Relaxed structures from a DFT study of interstitial K at the Frank partial of interstitial type in Si (Fd-3m)

They can include metastable forms and reference structures, such as a clean host or a free molecule. Learned potentials proposed many of the starting structures, and made any amorphous part.

The defect in the dipole's cell (KSi624, net moment 1 μB), relaxed in r2SCAN:
625
Lattice="20.0514 -20.3168 -0.0005 20.2121 20.3168 -0.0013 0 0 15.3992" pbc="T T T"
Si 25.357 -12.405 0.009
Si 25.385 -10.063 0.047
Si 18.66 -9.748 0.01
Si 14.123 -9.138 0.005
Si 20.913 -9.006 0.023
Si 14.142 -6.751 0.038
Si 20.947 -6.662 0.045
Si 25.264 -0.462 0.009
Si 23.328 5.935 0.045
Si 25.563 6.806 0.04
Si 18.804 9.029 0.029
Si 25.59 9.196 0
Si 21.051 9.783 0.009
Si 14.34 12.394 0.021
Si 27.683 -9.636 0.119
Si 23.236 -5.979 0.056
Si 16.378 -5.886 0.056
Si 29.822 -4.374 0.148
Si 23.178 -3.62 0.094
Si 16.379 -3.509 0.102
Si 11.799 -2.805 0.113
Si 18.651 -2.728 0.106
Si 21.027 2.768 0.098
Si 28.025 2.912 0.127
Si 16.45 3.609 0.119
Si 23.302 3.559 0.084
Si 16.499 5.983 0.083
Si 9.786 6.533 0.124
Si 18.776 6.679 0.061
Si 12.051 7.111 0.107
Si 12.056 9.484 0.096
Si 14.33 10.049 0.051
Si 27.726 -7.293 0.169
Si 29.985 -6.735 0.182
Si 25.393 -2.83 0.175
Si 18.686 -0.356 0.168
Si 20.948 0.397 0.151
Si 14.167 2.889 0.151
Si 9.759 4.144 0.168
Si 14.17 0.472 0.263
Si 11.911 -0.297 0.416
Si 28.718 0.49 0.37
Si 8.29 -1.338 1.47
Si 6.002 -1.136 1.598
Si 5.945 1.125 1.656
Si 33.877 1.173 1.737
Si 31.655 1.535 1.722
Si 3.837 1.956 1.747
Si 22.073 18.356 1.738
Si 19.744 -19.137 1.765
Si 6.383 -4.761 1.841
Si 8.503 -3.631 1.839
Si 35.862 -1.949 1.773
Si 33.768 -1.093 1.758
Si 37.812 1.994 1.762
Si 22.119 16.015 1.835
Si 19.925 19.167 1.763
Si 24.114 -16.061 1.87
Si 17.559 -15.979 1.855
Si 19.756 -15.193 1.864
Si 26.445 -13.26 1.937
Si 13.102 -13.147 1.888
Si 19.758 -12.861 1.901
Si 15.284 -12.192 1.9
Si 21.994 -12.139 1.916
Si 15.287 -9.839 1.928
Si 10.814 -9.548 1.898
Si 17.519 -8.996 1.94
Si 10.867 -7.176 1.889
Si 33.267 -4.722 1.884
Si 35.582 -4.245 1.864
Si 31.232 3.792 1.901
Si 6.359 4.733 1.893
Si 33.351 4.854 1.874
Si 28.84 7.25 1.902
Si 22.202 9.047 1.935
Si 28.896 9.62 1.898
Si 24.432 9.901 1.921
Si 17.707 12.162 1.916
Si 24.44 12.257 1.886
Si 19.939 12.895 1.892
Si 26.624 13.232 1.866
Si 19.922 15.225 1.855
Si 28.765 -10.502 2.047
Si 22.021 -9.802 1.95
Si 24.299 -9.182 1.97
Si 24.323 -6.816 1.995
Si 17.542 -6.636 1.972
Si 26.605 -6.206 2.005
Si 12.984 -6.014 1.967
Si 19.811 -5.865 1.98
Si 26.599 -3.77 2.035
Si 12.969 -3.585 2.027
Si 19.816 -3.499 2.024
Si 22.102 -2.768 2.033
Si 15.226 -2.73 2.035
Si 22.182 -0.385 2.036
Si 17.595 2.806 2.044
Si 24.491 2.815 2.008
Si 19.881 3.544 2.021
Si 26.762 3.634 2.018
Si 19.919 5.907 1.987
Si 26.733 6.068 1.962
Si 13.116 6.189 2.035
Si 22.18 6.686 1.969
Si 15.391 6.826 2.005
Si 8.705 7.451 2.044
Si 15.417 9.19 1.977
Si 17.689 9.827 1.95
Si 10.981 10.374 2.04
Si 13.272 13.259 1.951
Si 31.055 -7.583 2.086
Si 28.883 -3.159 2.085
Si 17.557 0.431 2.098
Si 24.47 0.441 2.054
Si 10.792 3.143 2.127
Si 13.071 3.787 2.067
Si 15.298 -0.339 2.16
Si 10.868 0.711 2.416
Si 28.931 -0.692 2.452
Si 8.816 -0.069 3.331
Si 30.937 0.118 3.423
Si 5.022 -1.923 3.546
Si 7.142 1.593 3.576
Si 20.753 -18.336 3.699
Si 32.571 -1.568 3.671
Si 2.867 -1.155 3.656
Si 36.849 -1.136 3.703
Si 2.837 1.158 3.673
Si 36.885 1.179 3.718
Si 34.762 1.979 3.682
Si 18.931 18.36 3.703
Si 20.829 -15.994 3.785
Si 23.048 -15.26 3.799
Si 16.484 -15.2 3.793
Si 16.441 -12.879 3.824
Si 23.081 -12.946 3.839
Si 18.654 -12.082 3.832
Si 11.961 -10.203 3.826
Si 7.584 -7.687 3.799
Si 9.716 -6.527 3.804
Si 5.175 -4.211 3.756
Si 9.729 -4.142 3.786
Si 32.231 -3.856 3.827
Si 7.442 3.876 3.815
Si 29.963 4.223 3.828
Si 34.53 4.268 3.795
Si 29.984 6.604 3.825
Si 32.123 7.754 3.813
Si 25.593 9.193 3.848
Si 27.748 10.27 3.822
Si 21.054 12.128 3.819
Si 23.267 12.932 3.804
Si 16.624 12.964 3.845
Si 16.617 15.278 3.796
Si 23.216 15.251 3.767
Si 18.839 16.018 3.775
Si 25.363 -12.395 3.862
Si 25.381 -10.051 3.895
Si 18.66 -9.741 3.865
Si 27.666 -9.528 3.936
Si 14.123 -9.14 3.856
Si 20.909 -8.999 3.879
Si 27.662 -7.138 3.943
Si 14.146 -6.751 3.888
Si 20.936 -6.647 3.91
Si 23.215 -5.961 3.924
Si 16.384 -5.885 3.903
Si 21.048 2.764 3.938
Si 23.322 3.561 3.932
Si 23.334 5.938 3.897
Si 16.499 5.984 3.93
Si 18.774 6.682 3.906
Si 25.571 6.801 3.883
Si 18.804 9.033 3.876
Si 21.049 9.789 3.853
Si 14.331 10.055 3.901
Si 14.352 12.402 3.875
Si 29.928 -6.567 3.964
Si 29.92 -4.158 3.998
Si 23.243 -3.583 3.956
Si 16.386 -3.508 3.95
Si 25.526 -2.874 3.982
Si 11.798 -2.807 3.962
Si 18.661 -2.727 3.951
Si 18.728 -0.356 3.993
Si 25.55 -0.442 4.027
Si 21.015 0.39 3.965
Si 14.167 2.884 3.995
Si 27.909 2.853 3.966
Si 16.448 3.609 3.963
Si 9.758 4.143 4.02
Si 9.787 6.532 3.979
Si 12.052 7.111 3.963
Si 12.059 9.485 3.956
Si 14.163 0.468 4.106
Si 11.907 -0.301 4.262
Si 27.806 0.329 4.259
Si 8.285 -1.338 5.319
Si 5.997 -1.136 5.45
Si 31.41 1.379 5.406
Si 5.942 1.125 5.507
Si 33.695 1.165 5.527
Si 19.775 -19.142 5.641
Si 35.858 -1.942 5.633
Si 33.759 -1.097 5.594
Si 3.834 1.957 5.6
Si 22.081 18.353 5.597
Si 19.937 19.164 5.628
Si 24.116 -16.061 5.721
Si 17.569 -15.98 5.713
Si 19.763 -15.192 5.718
Si 13.079 -13.18 5.736
Si 15.265 -12.21 5.75
Si 10.812 -9.548 5.748
Si 10.87 -7.176 5.738
Si 6.381 -4.759 5.69
Si 35.61 -4.241 5.728
Si 8.501 -3.63 5.688
Si 37.854 1.993 5.651
Si 31.188 3.682 5.721
Si 6.362 4.736 5.743
Si 33.309 4.81 5.719
Si 28.895 9.617 5.748
Si 24.437 12.262 5.732
Si 19.947 12.894 5.746
Si 26.621 13.235 5.716
Si 19.916 15.224 5.709
Si 22.116 16.012 5.689
Si 26.446 -13.256 5.786
Si 19.76 -12.86 5.754
Si 21.996 -12.137 5.768
Si 15.276 -9.853 5.779
Si 22.018 -9.801 5.802
Si 24.295 -9.178 5.821
Si 17.508 -9.005 5.793
Si 24.316 -6.813 5.85
Si 17.527 -6.644 5.828
Si 12.988 -6.014 5.817
Si 19.79 -5.872 5.839
Si 33.315 -4.729 5.752
Si 19.916 5.909 5.829
Si 26.722 6.062 5.816
Si 22.171 6.702 5.806
Si 28.83 7.247 5.753
Si 22.197 9.059 5.78
Si 15.423 9.19 5.822
Si 17.693 9.826 5.8
Si 24.429 9.907 5.765
Si 17.719 12.162 5.767
Si 13.255 13.261 5.793
Si 28.747 -10.45 5.864
Si 31.006 -7.501 5.873
Si 26.596 -6.197 5.874
Si 26.615 -3.782 5.911
Si 12.971 -3.585 5.876
Si 19.811 -3.509 5.872
Si 22.095 -2.777 5.881
Si 15.229 -2.73 5.881
Si 22.126 -0.399 5.908
Si 17.56 0.431 5.917
Si 24.396 0.367 5.926
Si 17.594 2.806 5.884
Si 24.467 2.768 5.861
Si 19.878 3.545 5.854
Si 26.725 3.624 5.875
Si 13.073 3.778 5.912
Si 13.123 6.175 5.877
Si 15.394 6.826 5.852
Si 8.7 7.484 5.878
Si 10.963 10.429 5.864
Si 28.89 -3.139 5.978
Si 15.3 -0.339 5.993
Si 10.793 3.135 5.971
Si 28.799 -0.694 6.31
Si 10.867 0.706 6.261
Si 8.817 -0.07 7.179
Si 30.846 0.086 7.245
Si 5.024 -1.925 7.402
Si 7.146 1.592 7.424
Si 32.519 -1.579 7.485
Si 2.869 -1.157 7.515
Si 2.849 1.155 7.535
Si 36.804 1.179 7.543
Si 34.648 1.951 7.479
Si 20.769 -18.337 7.569
Si 20.835 -15.994 7.638
Si 16.465 -15.214 7.639
Si 7.584 -7.686 7.646
Si 5.176 -4.213 7.607
Si 9.729 -4.142 7.634
Si 36.837 -1.136 7.562
Si 34.505 4.247 7.637
Si 23.217 15.247 7.619
Si 18.839 16.019 7.636
Si 18.922 18.361 7.56
Si 23.052 -15.259 7.651
Si 16.429 -12.891 7.671
Si 23.083 -12.946 7.689
Si 25.363 -12.395 7.712
Si 18.645 -12.089 7.681
Si 11.959 -10.208 7.674
Si 25.38 -10.051 7.744
Si 18.653 -9.748 7.716
Si 14.119 -9.144 7.707
Si 20.904 -9.004 7.73
Si 14.143 -6.755 7.741
Si 9.716 -6.525 7.651
Si 32.23 -3.87 7.679
Si 7.444 3.874 7.663
Si 29.947 4.196 7.657
Si 23.316 5.952 7.728
Si 29.983 6.585 7.663
Si 25.551 6.818 7.721
Si 32.115 7.747 7.66
Si 18.806 9.031 7.727
Si 25.586 9.204 7.691
Si 21.051 9.786 7.708
Si 14.333 10.05 7.744
Si 27.745 10.272 7.668
Si 21.055 12.125 7.675
Si 14.354 12.396 7.707
Si 23.27 12.927 7.659
Si 16.625 12.963 7.687
Si 16.618 15.278 7.663
Si 27.666 -9.532 7.785
Si 27.66 -7.142 7.801
Si 20.929 -6.653 7.763
Si 29.924 -6.57 7.812
Si 23.207 -5.967 7.779
Si 16.379 -5.889 7.759
Si 23.227 -3.589 7.809
Si 16.381 -3.512 7.8
Si 25.506 -2.882 7.846
Si 11.798 -2.806 7.809
Si 18.654 -2.73 7.798
Si 18.672 -0.358 7.833
Si 20.927 0.396 7.795
Si 21.016 2.769 7.782
Si 27.88 2.846 7.824
Si 14.168 2.885 7.844
Si 16.45 3.609 7.809
Si 23.281 3.582 7.751
Si 16.5 5.984 7.778
Si 9.787 6.528 7.805
Si 18.776 6.68 7.755
Si 12.054 7.103 7.789
Si 12.062 9.474 7.759
Si 29.921 -4.158 7.876
Si 25.481 -0.45 7.903
Si 14.165 0.469 7.946
Si 9.76 4.14 7.859
Si 11.91 -0.3 8.106
Si 27.733 0.317 8.165
Si 8.296 -1.339 9.169
Si 31.363 1.383 9.222
Si 6.009 -1.137 9.3
Si 33.704 -1.113 9.422
Si 5.957 1.123 9.36
Si 33.65 1.152 9.376
Si 19.731 -19.141 9.48
Si 6.384 -4.761 9.54
Si 8.504 -3.632 9.537
Si 35.817 -1.942 9.482
Si 3.851 1.955 9.453
Si 37.795 1.988 9.48
Si 22.119 16.012 9.54
Si 22.07 18.354 9.451
Si 19.92 19.164 9.485
Si 24.118 -16.062 9.572
Si 17.559 -15.984 9.556
Si 19.756 -15.195 9.565
Si 26.445 -13.264 9.634
Si 13.073 -13.182 9.583
Si 19.755 -12.863 9.601
Si 15.261 -12.212 9.598
Si 21.992 -12.141 9.617
Si 15.276 -9.855 9.63
Si 10.807 -9.549 9.594
Si 17.51 -9.006 9.646
Si 31.06 -7.613 9.638
Si 10.866 -7.178 9.586
Si 33.281 -4.738 9.62
Si 35.586 -4.244 9.59
Si 31.171 3.686 9.562
Si 6.362 4.73 9.593
Si 33.298 4.807 9.564
Si 26.702 6.088 9.649
Si 28.826 7.241 9.589
Si 22.2 9.048 9.634
Si 28.894 9.612 9.591
Si 24.432 9.897 9.621
Si 17.707 12.16 9.619
Si 24.441 12.254 9.587
Si 19.94 12.893 9.597
Si 13.276 13.245 9.631
Si 26.624 13.232 9.567
Si 19.922 15.224 9.562
Si 28.764 -10.509 9.681
Si 22.018 -9.804 9.652
Si 24.294 -9.185 9.673
Si 24.317 -6.819 9.702
Si 17.532 -6.645 9.683
Si 26.596 -6.219 9.742
Si 12.981 -6.014 9.666
Si 19.8 -5.872 9.698
Si 12.966 -3.586 9.724
Si 19.803 -3.51 9.723
Si 22.084 -2.769 9.731
Si 15.22 -2.73 9.729
Si 22.016 -0.392 9.723
Si 24.217 0.451 9.667
Si 17.586 2.807 9.737
Si 24.413 2.821 9.676
Si 19.871 3.547 9.711
Si 26.674 3.672 9.692
Si 19.915 5.909 9.682
Si 13.118 6.187 9.725
Si 22.175 6.688 9.664
Si 15.393 6.825 9.702
Si 8.705 7.445 9.713
Si 15.418 9.189 9.673
Si 17.69 9.824 9.65
Si 10.983 10.352 9.679
Si 26.587 -3.786 9.786
Si 15.28 -0.339 9.844
Si 17.528 0.432 9.766
Si 10.795 3.141 9.82
Si 13.074 3.785 9.761
Si 28.858 -3.17 9.858
Si 10.877 0.71 10.111
Si 28.717 -0.676 10.269
Si 8.827 -0.072 11.031
Si 30.811 0.143 11.093
Si 5.03 -1.926 11.247
Si 32.471 -1.593 11.326
Si 7.156 1.591 11.278
Si 34.61 1.946 11.331
Si 20.76 -18.338 11.397
Si 2.877 -1.157 11.358
Si 36.793 -1.134 11.417
Si 2.843 1.155 11.372
Si 36.773 1.181 11.394
Si 18.888 18.363 11.412
Si 20.829 -15.997 11.484
Si 23.045 -15.267 11.5
Si 16.465 -15.213 11.483
Si 23.076 -12.956 11.538
Si 16.432 -12.888 11.518
Si 18.65 -12.084 11.53
Si 11.954 -10.207 11.52
Si 9.715 -6.528 11.501
Si 5.179 -4.214 11.457
Si 9.731 -4.143 11.485
Si 7.446 3.874 11.514
Si 29.936 4.203 11.499
Si 34.505 4.247 11.477
Si 29.975 6.589 11.507
Si 32.11 7.749 11.506
Si 27.746 10.263 11.517
Si 21.054 12.122 11.523
Si 27.797 12.624 11.495
Si 23.269 12.926 11.507
Si 16.615 12.962 11.543
Si 23.22 15.247 11.468
Si 16.621 15.278 11.509
Si 18.839 16.019 11.483
Si 25.353 -12.414 11.562
Si 25.377 -10.075 11.59
Si 18.665 -9.741 11.567
Si 27.676 -9.653 11.603
Si 14.114 -9.145 11.554
Si 20.921 -8.991 11.584
Si 27.713 -7.315 11.572
Si 14.136 -6.756 11.587
Si 29.98 -6.804 11.559
Si 20.962 -6.64 11.624
Si 16.37 -5.891 11.605
Si 23.257 -5.935 11.64
Si 29.821 -4.473 11.63
Si 32.138 -3.912 11.553
Si 16.369 -3.514 11.647
Si 18.637 -2.731 11.645
Si 25.468 -2.705 11.637
Si 25.239 -0.331 11.587
Si 20.873 0.399 11.638
Si 21.013 2.767 11.64
Si 27.816 2.921 11.63
Si 23.292 3.56 11.631
Si 23.322 5.935 11.595
Si 16.499 5.983 11.631
Si 18.775 6.678 11.608
Si 25.56 6.797 11.59
Si 12.053 7.109 11.649
Si 18.804 9.029 11.577
Si 25.59 9.189 11.552
Si 12.058 9.482 11.627
Si 21.051 9.783 11.557
Si 14.331 10.049 11.598
Si 14.341 12.396 11.571
Si 23.233 -3.557 11.669
Si 11.799 -2.805 11.661
Si 18.636 -0.359 11.681
Si 14.166 2.889 11.697
Si 16.448 3.608 11.665
Si 9.761 4.143 11.713
Si 9.788 6.532 11.663
Si 14.17 0.472 11.808
Si 27.419 0.494 11.927
Si 11.912 -0.298 11.964
Si 8.296 -1.339 13.019
Si 6.008 -1.137 13.149
Si 31.311 1.394 13.137
Si 5.951 1.123 13.205
Si 33.606 1.155 13.233
Si 19.747 -19.142 13.314
Si 35.762 -1.929 13.34
K 29.95 -1.806 13.337
Si 33.627 -1.112 13.304
Si 3.842 1.954 13.296
Si 37.82 1.998 13.304
Si 22.077 18.352 13.289
Si 19.931 19.164 13.315
Si 24.116 -16.065 13.42
Si 17.567 -15.973 13.402
Si 19.765 -15.18 13.412
Si 13.075 -13.175 13.426
Si 19.775 -12.842 13.449
Si 15.263 -12.211 13.444
Si 10.809 -9.55 13.444
Si 10.866 -7.178 13.436
Si 6.386 -4.762 13.39
Si 35.588 -4.237 13.427
Si 8.505 -3.632 13.388
Si 31.176 3.71 13.404
Si 6.361 4.728 13.443
Si 33.306 4.816 13.401
Si 28.832 7.236 13.446
Si 28.894 9.609 13.442
Si 24.439 12.256 13.435
Si 19.94 12.892 13.445
Si 26.624 13.23 13.415
Si 19.922 15.223 13.408
Si 22.12 16.011 13.387
Si 26.444 -13.267 13.485
Si 22.019 -12.109 13.465
Si 15.274 -9.855 13.475
Si 22.07 -9.759 13.5
Si 24.37 -9.112 13.518
Si 17.505 -9.009 13.491
Si 17.522 -6.65 13.525
Si 24.479 -6.706 13.544
Si 12.982 -6.013 13.516
Si 19.784 -5.88 13.537
Si 33.288 -4.728 13.461
Si 24.122 0.379 13.54
Si 19.916 5.907 13.536
Si 26.716 6.055 13.527
Si 22.176 6.689 13.518
Si 22.2 9.048 13.485
Si 15.417 9.187 13.525
Si 17.69 9.823 13.501
Si 24.431 9.9 13.471
Si 17.709 12.158 13.467
Si 13.249 13.252 13.498
Si 28.76 -10.499 13.566
Si 31.022 -7.58 13.569
Si 26.91 -6.358 13.569
Si 28.377 -4.411 13.6
Si 12.968 -3.584 13.576
Si 19.78 -3.519 13.567
Si 22.046 -2.777 13.575
Si 15.225 -2.728 13.584
Si 21.935 -0.402 13.569
Si 17.553 0.432 13.643
Si 17.59 2.807 13.593
Si 24.437 2.762 13.565
Si 19.874 3.544 13.569
Si 26.725 3.614 13.604
Si 13.073 3.786 13.616
Si 13.118 6.187 13.581
Si 15.392 6.824 13.555
Si 8.704 7.451 13.578
Si 10.978 10.373 13.564
Si 26.747 -2.724 13.656
Si 15.296 -0.336 13.708
Si 10.794 3.142 13.674
Si 10.874 0.711 13.965
Si 27.284 -0.407 14.17
Si 8.822 -0.07 14.882
Si 5.026 -1.925 15.095
Si 7.148 1.591 15.126
Si 34.662 1.962 15.145
Si 20.757 -18.336 15.243
Si 2.871 -1.156 15.204
Si 36.824 -1.129 15.235
Si 30.966 0.394 15.224
Si 2.84 1.157 15.22
Si 36.814 1.189 15.215
Si 18.91 18.363 15.24
Si 20.829 -15.994 15.332
Si 23.045 -15.263 15.347
Si 16.466 -15.211 15.331
Si 5.178 -4.213 15.305
Si 9.73 -4.143 15.336
Si 32.461 -1.525 15.293
Si 34.505 4.256 15.322
Si 27.797 12.626 15.345
Si 23.22 15.248 15.317
Si 16.619 15.277 15.349
Si 18.838 16.02 15.327
Si 23.079 -12.95 15.387
Si 16.432 -12.888 15.365
Si 18.649 -12.087 15.377
Si 11.963 -10.196 15.372
Si 9.716 -6.528 15.352
Si 32.134 -3.86 15.351
Si 7.444 3.874 15.365
Si 30.019 4.267 15.371
Si 30.003 6.63 15.368
Si 32.137 7.765 15.361
Si 27.749 10.265 15.368
Si 21.054 12.122 15.373
Si 23.269 12.927 15.356
Si 16.614 12.962 15.387
